Relaxed crystal structures

KTbF4 (I41/amd), relaxed in r2SCAN:
{"group": "I4_1/amd", "origin": 2, "cell": {"a": 5.787, "c": 10.792}, "sites": [["K", "4a", 0, 0.75, 0.125], ["Tb", "4b", 0, 0.25, 0.375], ["F", "16f", 0.2906, 0, 0]]}

CsKMg2F6 (Fm-3m), relaxed in r2SCAN:
{"group": "Fm-3m", "cell": {"a": 8.186}, "sites": [["K", "4a", 0, 0, 0], ["Cs", "4b", 0.5, 0.5, 0.5], ["Mg", "8c", 0.25, 0.25, 0.25], ["F", "24d", 0, 0.25, 0.25]]}

KTlSiF6 (F-43m), relaxed in r2SCAN:
{"group": "F-43m", "cell": {"a": 8.281}, "sites": [["K", "4c", 0.25, 0.25, 0.25], ["Tl", "4d", 0.75, 0.75, 0.75], ["Si", "4a", 0, 0, 0], ["F", "24f", 0.2052, 0, 0]]}

K(PF6)Kr2 (Fm-3m), relaxed in r2SCAN:
{"group": "Fm-3m", "cell": {"a": 9.094}, "sites": [["Kr", "8c", 0.25, 0.25, 0.25], ["K", "4b", 0.5, 0.5, 0.5], ["P", "4a", 0, 0, 0], ["F", "24e", 0.178, 0, 0]]}

K(PF6)Kr (F-43m), relaxed in r2SCAN:
{"group": "F-43m", "cell": {"a": 8.875}, "sites": [["Kr", "4c", 0.25, 0.25, 0.25], ["K", "4b", 0.5, 0.5, 0.5], ["P", "4a", 0, 0, 0], ["F", "24f", 0.1823, 0, 0]]}

CsKMg2F6 (P4/mmm), relaxed in r2SCAN:
{"group": "P4/mmm", "cell": {"a": 4.081, "c": 8.175}, "sites": [["Cs", "1a", 0, 0, 0], ["K", "1b", 0, 0, 0.5], ["Mg", "2h", 0.5, 0.5, 0.2594], ["F", "1c", 0.5, 0.5, 0], ["F", "1d", 0.5, 0.5, 0.5], ["F", "4i", 0, 0.5, 0.2651]]}

CsKMg2F6 (P4/mmm), relaxed in r2SCAN:
{"group": "P4/mmm", "cell": {"a": 5.793, "c": 4.057}, "sites": [["Cs", "1a", 0, 0, 0], ["K", "1c", 0.5, 0.5, 0], ["Mg", "2e", 0, 0.5, 0.5], ["F", "2f", 0, 0.5, 0], ["F", "4k", 0.26, 0.26, 0.5]]}

CsKMg2F6 (P-6m2), relaxed in r2SCAN:
{"group": "P-6m2", "cell": {"a": 6.058, "c": 5.178}, "sites": [["Cs", "1c", "1/3", "2/3", 0], ["K", "1f", "2/3", "1/3", 0.5], ["Mg", "2g", 0, 0, 0.25], ["F", "3j", 0.8571, 0.1429, 0], ["F", "3k", 0.1425, 0.8575, 0.5]]}
